Relaxed surfaces of Y3Rh (Pnma)

Miller indices refer to the conventional cell with roughly a = 7.2 Å, b = 9.6 Å, c = 6.4 Å. A slab's termination, or an adsorbate's site, needn't be the most stable one. Unless it was free, the lattice is the bulk crystal's, which may come from another functional.

A (100) slab with C added as an adsorbate (1 C, 8 Rh and 24 Y atoms, net moment 2.6 μB), relaxed in r2SCAN with the first 16 atoms held:
33
Lattice="6.3556 0 0 0 9.6002 0 0 0 28.4902" pbc="T T F"
Y 0.688 0.211 6.677
Y 0.688 4.589 6.677
Y 3.131 7.2 7.343
Y 3.997 2.4 7.55
Rh 0.345 2.4 8.302
Rh 0.738 7.2 8.332
Y 5.181 5.42 9.269
Y 5.181 8.98 9.269
Y 1.967 0.504 9.843
Y 1.967 4.296 9.843
Rh 3.255 7.2 10.178
Y 5.371 2.4 10.894
Y 0.744 7.2 11.547
Rh 2.694 2.4 11.957
Y 4.103 5.462 12.576
Y 4.103 8.938 12.576
Y 0.938 0.652 13.408
Y 0.918 4.125 13.456
Rh 5.872 7.188 14.044
Y 3.865 2.413 14.476
Y 2.204 7.171 15.077
Rh 0.059 2.291 15.694
Y 5.086 9.103 16.086
Y 5.165 5.304 16.204
Y 1.919 0.552 16.747
Y 1.927 4.214 16.891
Rh 3.819 2.175 17.602
Rh 3.378 7.318 17.625
C 6.342 4.941 18.375
Y 6.225 2.596 18.614
Y 0.736 7.136 18.606
Y 4.259 5.277 19.329
Y 3.926 9.417 19.291

A (100) slab (8 Rh and 24 Y atoms, net moment 2.4 μB), relaxed in r2SCAN with the first 16 atoms held:
32
Lattice="6.3556 0 0 0 9.6002 0 0 0 28.4902" pbc="T T F"
Y 0.688 0.211 6.677
Y 0.688 4.589 6.677
Y 3.131 7.2 7.343
Y 3.997 2.4 7.55
Rh 0.345 2.4 8.302
Rh 0.738 7.2 8.332
Y 5.181 5.42 9.269
Y 5.181 8.98 9.269
Y 1.967 0.504 9.843
Y 1.967 4.296 9.843
Rh 3.255 7.2 10.178
Y 5.371 2.4 10.894
Y 0.744 7.2 11.547
Rh 2.694 2.4 11.957
Y 4.103 5.462 12.576
Y 4.103 8.938 12.576
Y 0.926 0.663 13.413
Y 0.927 4.138 13.411
Rh 5.868 7.205 14.035
Y 3.923 2.401 14.444
Y 2.196 7.199 15.095
Rh 0.08 2.4 15.814
Y 5.147 5.309 16.148
Y 5.142 9.1 16.15
Y 2.003 0.62 16.722
Y 2.006 4.181 16.72
Rh 3.912 2.399 17.668
Rh 3.529 7.203 17.694
Y 0.82 7.2 18.434
Y 6.314 2.403 18.65
Y 3.866 5.009 19.316
Y 3.867 9.399 19.316
